Relaxed structures: Im-3m Nb(110) on P63/mmc Pr(0001)

8 cells of Nb(110) on 5 of Pr(0001), with [001] along [1-100]; the film is strained by +0.0% and −2.0% in the plane and +1.6% along its normal. The learned potential PET-MAD placed the film on the substrate, for up to three pairs of terminations. DFT then relaxed up to 6 Å on each side of the interface, with the rest of the substrate held and the rest of the film rigid, and the same atoms of each slab alone.

The interface (Nb40Pr20), relaxed in r2SCAN+rVV10:
60
Lattice="0 6.4556 0 -9.3179 -3.2278 0 0 0 34.56" pbc="T T F"
Pr -9.313 -1.082 6.941
Pr -5.586 -1.082 6.941
Pr -7.449 2.146 6.941
Pr -3.722 2.146 6.941
Pr -1.859 5.374 6.941
Pr -7.445 -0.009 9.727
Pr -3.718 -0.009 9.727
Pr -9.308 3.219 9.727
Pr -5.581 3.219 9.727
Pr -1.854 3.219 9.727
Pr -9.243 -1.168 12.773
Pr -5.503 -1.141 12.76
Pr -7.39 2.084 12.771
Pr -3.675 2.089 12.769
Pr -1.802 5.309 12.766
Pr -7.322 -2.23 15.714
Pr -9.233 0.98 15.731
Pr -1.82 0.999 15.704
Pr -5.507 0.954 15.766
Pr -3.642 4.179 15.755
Nb -9.183 -1.434 18.476
Nb -6.907 0.153 18.541
Nb -2.127 3.389 18.525
Nb -4.577 -1.419 18.564
Nb -2.223 0.141 18.598
Nb -9.158 1.814 18.604
Nb -4.441 1.802 18.565
Nb -6.794 3.366 18.593
Nb -9.168 -3.05 20.863
Nb -6.847 -1.443 20.867
Nb -9.17 0.175 20.866
Nb -4.511 0.176 20.869
Nb -6.838 1.787 20.872
Nb -2.177 1.788 20.869
Nb -4.505 3.408 20.864
Nb -2.186 5.014 20.87
Nb -9.169 -1.432 23.231
Nb -4.51 -1.432 23.231
Nb -6.84 0.182 23.231
Nb -2.181 0.182 23.231
Nb -9.169 1.796 23.231
Nb -4.51 1.796 23.231
Nb -6.84 3.41 23.231
Nb -2.181 3.41 23.231
Nb -9.17 -3.047 25.604
Nb -6.84 -1.433 25.604
Nb -9.17 0.181 25.604
Nb -4.511 0.181 25.604
Nb -6.84 1.795 25.604
Nb -2.182 1.795 25.604
Nb -4.511 3.409 25.604
Nb -2.182 5.023 25.604
Nb -9.17 -1.437 27.859
Nb -4.511 -1.437 27.859
Nb -6.841 0.177 27.859
Nb -2.182 0.177 27.859
Nb -9.17 1.791 27.859
Nb -4.511 1.791 27.859
Nb -6.841 3.405 27.859
Nb -2.182 3.405 27.859

The strained slab of Im-3m Nb(110) alone (Nb40), relaxed in r2SCAN+rVV10:
40
Lattice="0 6.4556 0 -9.3179 -3.2278 0 0 0 22.4" pbc="T T F"
Nb -9.098 -1.335 6.576
Nb -4.439 -1.337 6.575
Nb -6.768 0.276 6.576
Nb -2.11 0.278 6.576
Nb -9.098 1.891 6.576
Nb -4.44 1.891 6.575
Nb -6.769 3.505 6.576
Nb -2.11 3.504 6.576
Nb -9.098 -2.945 8.83
Nb -6.768 -1.331 8.829
Nb -9.098 0.283 8.829
Nb -4.439 0.283 8.829
Nb -6.768 1.897 8.829
Nb -2.11 1.897 8.829
Nb -4.439 3.51 8.829
Nb -2.11 5.125 8.829
Nb -9.097 -1.328 11.198
Nb -4.438 -1.328 11.198
Nb -6.767 0.286 11.198
Nb -2.108 0.286 11.198
Nb -9.097 1.9 11.198
Nb -4.438 1.9 11.198
Nb -6.767 3.514 11.198
Nb -2.108 3.514 11.198
Nb -9.098 -2.943 13.57
Nb -6.768 -1.329 13.57
Nb -9.098 0.285 13.57
Nb -4.439 0.285 13.57
Nb -6.768 1.899 13.57
Nb -2.109 1.899 13.57
Nb -4.439 3.513 13.57
Nb -2.109 5.126 13.57
Nb -9.098 -1.333 15.825
Nb -4.439 -1.333 15.825
Nb -6.769 0.281 15.825
Nb -2.11 0.281 15.825
Nb -9.098 1.895 15.825
Nb -4.439 1.895 15.825
Nb -6.769 3.509 15.825
Nb -2.11 3.509 15.825
